Relaxed structures from a DFT study of CH3C(CH)N adsorbed on W(110)

They can include metastable forms and reference structures, such as a clean host or a free molecule. Learned potentials proposed many of the starting structures, and made any amorphous part.

A slab (C3H4NW64), relaxed in rev-vdW-DF2 with the first 32 atoms held:
72
Lattice="10.9878 0 0 -3.6626 10.3594 0 0 0 25" pbc="T T F"
W 0 0 6
W 2.747 0 6
W 5.494 0 6
W 8.241 0 6
W -0.916 2.59 6
W 1.831 2.59 6
W 4.578 2.59 6
W 7.325 2.59 6
W -1.831 5.18 6
W 0.916 5.18 6
W 3.663 5.18 6
W 6.41 5.18 6
W -2.747 7.769 6
W 0 7.769 6
W 2.747 7.769 6
W 5.494 7.769 6
W 0.916 1.295 8.243
W 3.663 1.295 8.243
W 6.41 1.295 8.243
W 9.156 1.295 8.243
W 0 3.885 8.243
W 2.747 3.885 8.243
W 5.494 3.885 8.243
W 8.241 3.885 8.243
W -0.916 6.475 8.243
W 1.831 6.475 8.243
W 4.578 6.475 8.243
W 7.325 6.475 8.243
W -1.831 9.064 8.243
W 0.916 9.064 8.243
W 3.663 9.064 8.243
W 6.41 9.064 8.243
W 2.766 0.009 10.471
W 5.498 0.001 10.491
W 8.24 0.002 10.483
W -0.916 2.589 10.478
W 1.834 2.587 10.486
W 4.582 2.59 10.495
W 7.332 2.589 10.493
W 0.914 5.187 10.488
W 3.664 5.18 10.488
W 6.4 5.169 10.469
W 9.149 5.185 10.506
W -2.731 7.771 10.505
W 0.007 7.777 10.49
W 2.751 7.77 10.484
W 5.506 7.764 10.503
W -3.657 10.355 10.496
W 0.919 1.3 12.637
W 0.006 3.867 12.644
W 5.492 3.887 12.643
W 8.244 3.852 12.649
W 3.663 1.273 12.65
W 6.409 1.291 12.659
W 9.162 1.299 12.663
W 2.756 3.877 12.655
W 1.845 6.473 12.657
W 4.585 6.469 12.654
W 7.32 6.462 12.721
W -1.824 9.048 12.701
W 0.9 9.048 12.655
W 3.667 9.062 12.657
W 6.335 9.123 12.709
W -0.858 6.423 12.762
N 7.719 8.267 13.971
C -2.142 6.248 14.484
C 7.847 7.188 14.849
H 8.96 5.404 15.181
H 5.978 7.538 15.854
C 6.979 7.138 16.07
H 6.886 6.112 16.449
H 7.428 7.763 16.86

A slab (C3H4NW64), relaxed in rev-vdW-DF2 with the first 32 atoms held:
72
Lattice="10.9878 0 0 -3.6626 10.3594 0 0 0 25" pbc="T T F"
W 0 0 6
W 2.747 0 6
W 5.494 0 6
W 8.241 0 6
W -0.916 2.59 6
W 1.831 2.59 6
W 4.578 2.59 6
W 7.325 2.59 6
W -1.831 5.18 6
W 0.916 5.18 6
W 3.663 5.18 6
W 6.41 5.18 6
W -2.747 7.769 6
W 0 7.769 6
W 2.747 7.769 6
W 5.494 7.769 6
W 0.916 1.295 8.243
W 3.663 1.295 8.243
W 6.41 1.295 8.243
W 9.156 1.295 8.243
W 0 3.885 8.243
W 2.747 3.885 8.243
W 5.494 3.885 8.243
W 8.241 3.885 8.243
W -0.916 6.475 8.243
W 1.831 6.475 8.243
W 4.578 6.475 8.243
W 7.325 6.475 8.243
W -1.831 9.064 8.243
W 0.916 9.064 8.243
W 3.663 9.064 8.243
W 6.41 9.064 8.243
W -0.919 2.599 10.509
W 1.829 2.597 10.499
W 4.59 2.579 10.504
W 7.326 2.572 10.489
W -1.806 5.198 10.459
W 0.929 5.173 10.485
W 3.664 5.172 10.493
W 6.401 5.177 10.485
W 0.003 7.765 10.493
W 2.749 7.76 10.494
W 5.493 7.766 10.485
W 8.238 7.769 10.484
W 1.827 10.337 10.471
W 4.569 10.35 10.487
W -0.911 10.357 10.487
W 7.324 10.357 10.489
W 8.162 3.956 12.635
W -0.915 6.468 12.631
W 7.321 6.49 12.649
W 0.951 9.076 12.646
W 0.987 1.242 12.652
W 9.235 1.241 12.693
W 3.69 1.295 12.659
W 6.455 1.31 12.741
W 2.727 3.864 12.674
W 5.448 3.919 12.687
W 1.824 6.446 12.654
W 4.58 6.468 12.662
W -1.812 9.058 12.661
W 3.684 9.084 12.655
W 6.424 9.053 12.663
W -0.038 3.834 12.756
N 9.42 2.878 13.993
C 6.99 2.808 14.251
C 8.293 3.261 14.743
H 6.178 3.22 14.902
H -1.621 4.688 15.932
C 8.483 4.04 16.009
H 7.6 4.652 16.236
H 8.643 3.34 16.847

A slab (C3H4NW64), relaxed in rev-vdW-DF2 with the first 32 atoms held:
72
Lattice="10.9878 0 0 -3.6626 10.3594 0 0 0 25" pbc="T T F"
W 0 0 6
W 2.747 0 6
W 5.494 0 6
W 8.241 0 6
W -0.916 2.59 6
W 1.831 2.59 6
W 4.578 2.59 6
W 7.325 2.59 6
W -1.831 5.18 6
W 0.916 5.18 6
W 3.663 5.18 6
W 6.41 5.18 6
W -2.747 7.769 6
W 0 7.769 6
W 2.747 7.769 6
W 5.494 7.769 6
W 0.916 1.295 8.243
W 3.663 1.295 8.243
W 6.41 1.295 8.243
W 9.156 1.295 8.243
W 0 3.885 8.243
W 2.747 3.885 8.243
W 5.494 3.885 8.243
W 8.241 3.885 8.243
W -0.916 6.475 8.243
W 1.831 6.475 8.243
W 4.578 6.475 8.243
W 7.325 6.475 8.243
W -1.831 9.064 8.243
W 0.916 9.064 8.243
W 3.663 9.064 8.243
W 6.41 9.064 8.243
W 2.75 0.002 10.486
W 8.236 -0.001 10.512
W 10.985 0.005 10.497
W -0.916 2.592 10.492
W 1.832 2.588 10.486
W 4.581 2.587 10.49
W 7.334 2.582 10.509
W -1.831 5.197 10.47
W 0.916 5.176 10.492
W 3.669 5.172 10.489
W 6.413 5.179 10.489
W -2.75 7.777 10.486
W 0 7.771 10.493
W 2.746 7.75 10.465
W 5.488 7.77 10.494
W 1.836 10.351 10.486
W 0.018 3.877 12.645
W -0.912 6.471 12.643
W 1.837 6.477 12.645
W 0.914 9.066 12.639
W 0.896 1.298 12.668
W 3.674 1.29 12.658
W 6.357 1.328 12.721
W 2.748 3.877 12.66
W 5.446 3.908 12.661
W 8.237 3.907 12.666
W 4.583 6.487 12.658
W 7.324 6.467 12.658
W 3.695 9.037 12.709
W 6.492 9.028 12.658
W -1.821 9.067 12.662
W 9.228 1.293 12.773
N 7.607 0.166 14.009
C 7.856 2.467 14.225
C 8.059 1.174 14.824
H 8.001 3.321 14.929
C 8.486 0.907 16.232
H 5.377 10.319 16.28
H 9.119 1.72 16.611
H 7.599 0.817 16.882

A slab (C3H4NW64), relaxed in rev-vdW-DF2 with the first 32 atoms held:
72
Lattice="10.9878 0 0 -3.6626 10.3594 0 0 0 25" pbc="T T F"
W 0 0 6
W 2.747 0 6
W 5.494 0 6
W 8.241 0 6
W -0.916 2.59 6
W 1.831 2.59 6
W 4.578 2.59 6
W 7.325 2.59 6
W -1.831 5.18 6
W 0.916 5.18 6
W 3.663 5.18 6
W 6.41 5.18 6
W -2.747 7.769 6
W 0 7.769 6
W 2.747 7.769 6
W 5.494 7.769 6
W 0.916 1.295 8.243
W 3.663 1.295 8.243
W 6.41 1.295 8.243
W 9.156 1.295 8.243
W 0 3.885 8.243
W 2.747 3.885 8.243
W 5.494 3.885 8.243
W 8.241 3.885 8.243
W -0.916 6.475 8.243
W 1.831 6.475 8.243
W 4.578 6.475 8.243
W 7.325 6.475 8.243
W -1.831 9.064 8.243
W 0.916 9.064 8.243
W 3.663 9.064 8.243
W 6.41 9.064 8.243
W 2.755 0.005 10.488
W 5.508 -0.001 10.485
W 10.975 0.003 10.465
W -0.913 2.587 10.478
W 1.832 2.589 10.481
W 4.578 2.587 10.495
W 7.329 2.589 10.496
W 0.918 5.179 10.486
W 3.665 5.18 10.485
W 6.399 5.177 10.483
W 9.148 5.177 10.494
W -2.738 7.758 10.505
W 0.014 7.776 10.497
W 2.747 7.778 10.5
W 5.503 7.757 10.499
W 4.575 10.355 10.489
W 0.908 1.31 12.645
W 3.669 1.297 12.639
W 5.515 3.9 12.647
W 8.254 3.857 12.633
W -1.899 9.136 12.628
W 6.4 1.276 12.658
W 9.158 1.282 12.652
W 0.017 3.864 12.656
W 2.761 3.88 12.661
W -0.862 6.393 12.714
W 1.905 6.41 12.654
W 4.614 6.482 12.67
W 3.628 9.054 12.666
W 6.411 9.078 12.653
W 7.368 6.524 12.782
W 0.889 9 12.754
N -0.651 8.229 13.972
C -2.286 6.531 14.517
C -1.105 7.251 14.864
H 8.465 5.753 15.26
H 0.791 6.987 15.84
C -0.281 6.998 16.092
H -0.55 6.05 16.573
H -0.441 7.819 16.811

A slab (C3H4NW64), relaxed in rev-vdW-DF2 with the first 32 atoms held:
72
Lattice="10.9878 0 0 -3.6626 10.3594 0 0 0 25" pbc="T T F"
W 0 0 6
W 2.747 0 6
W 5.494 0 6
W 8.241 0 6
W -0.916 2.59 6
W 1.831 2.59 6
W 4.578 2.59 6
W 7.325 2.59 6
W -1.831 5.18 6
W 0.916 5.18 6
W 3.663 5.18 6
W 6.41 5.18 6
W -2.747 7.769 6
W 0 7.769 6
W 2.747 7.769 6
W 5.494 7.769 6
W 0.916 1.295 8.243
W 3.663 1.295 8.243
W 6.41 1.295 8.243
W 9.156 1.295 8.243
W 0 3.885 8.243
W 2.747 3.885 8.243
W 5.494 3.885 8.243
W 8.241 3.885 8.243
W -0.916 6.475 8.243
W 1.831 6.475 8.243
W 4.578 6.475 8.243
W 7.325 6.475 8.243
W -1.831 9.064 8.243
W 0.916 9.064 8.243
W 3.663 9.064 8.243
W 6.41 9.064 8.243
W 8.246 0.026 10.455
W -0.918 2.593 10.491
W 1.828 2.572 10.476
W 4.572 2.59 10.49
W 7.319 2.596 10.488
W 0.915 5.173 10.489
W 3.65 5.182 10.512
W 6.402 5.186 10.495
W 9.154 5.18 10.488
W 0.008 7.761 10.5
W 2.757 7.762 10.507
W 5.494 7.784 10.48
W 8.24 7.766 10.488
W -0.911 10.349 10.489
W -3.66 10.358 10.49
W 1.838 10.356 10.494
W 0.917 1.296 12.647
W 9.15 1.292 12.638
W 6.408 9.061 12.638
W 3.663 1.3 12.652
W 6.403 1.288 12.661
W 5.547 3.845 12.653
W -0.016 3.885 12.655
W 2.743 3.88 12.689
W 8.239 3.889 12.663
W 4.623 6.422 12.748
W -0.915 6.457 12.664
W 7.293 6.477 12.663
W -1.832 9.056 12.66
W 0.851 9.078 12.661
W 3.665 9.099 12.679
W 1.763 6.428 12.756
N 3.168 7.613 13.937
C 3.18 5.298 14.276
C 3.539 6.59 14.795
H 3.271 4.472 15.011
C 4.044 6.88 16.173
H 4.684 7.773 16.159
H 4.617 6.028 16.563
H 3.197 7.074 16.852
